Orthorhombic KLuSeTe from first principles

KLuSeTe was derived from CsScSeTe (Pmm2; itself a randomly generated crystal) by replacing Sc by Bi, then replacing Bi by Lu, then replacing Cs by K.

How was it computed?
PBE: plane-wave DFT (VASP), gave the structure
HSE06@PBE: hybrid DFT (GPAW), at the PBE geometry
PET-OMat-S: machine-learned potential, relaxed for itself
TPSS: meta-GGA DFT (VASP), at the PBE geometry

Computing times, on virtual CPUs of a shared server
Method | k-points | One run
PBE (VASP) | 7×6×4 | not given
TPSS (VASP) | 7×6×4 | not given
HSE06@PBE (GPAW) | 4×4×2 | 2.5 min on 2 CPUs
PET-OMat-S | n/a | under 1 s on 1 CPU
One run is the wall time to compute the 4-atom cell from scratch, at fixed geometry with those k-points, plus any analysis of its bands, orbitals and charges, which differs between methods.

Spin-orbit coupling is left out of the properties listed below, though the crystal holds Te.

Where are the atoms?
The crystal is orthorhombic (Pmm2). Its primitive cell in fractional coordinates:
a, b, c = 4.488, 4.737, 8.012 Å; α, β, γ = 90°, 90°, 90°
Lu 0 0 0.9935
Se 0.5 0 0.8053
Te 0 0.5 0.2032
K 0.5 0.5 0.5279

K has 2 Se at 3.25 and 2 Te at 3.44 Å; Lu has 2 Se at 2.70 and 2 Te at 2.90 Å.

What is known of its stability?
At 0 K, PET-OMat-S finds almost no stiffness against one strain.

What does the calculation predict?
Property | Method and value
Band gap (eV) | PBE gives 1.80, HSE06@PBE gives 2.50, TPSS gives 2.12
Formation energy (eV/atom) | PBE gives −1.264, PET-OMat-S gives −1.293
Volume per atom (Å³) | PBE gives 42.59, PET-OMat-S gives 42.44
Harmonic-mean electron mass (m_e) | PBE gives 0.408

In PBE the gap is direct; the valence edge is mainly Te p. Local-orbital PBE in the program CP2K has no result, as it failed a test of convergence.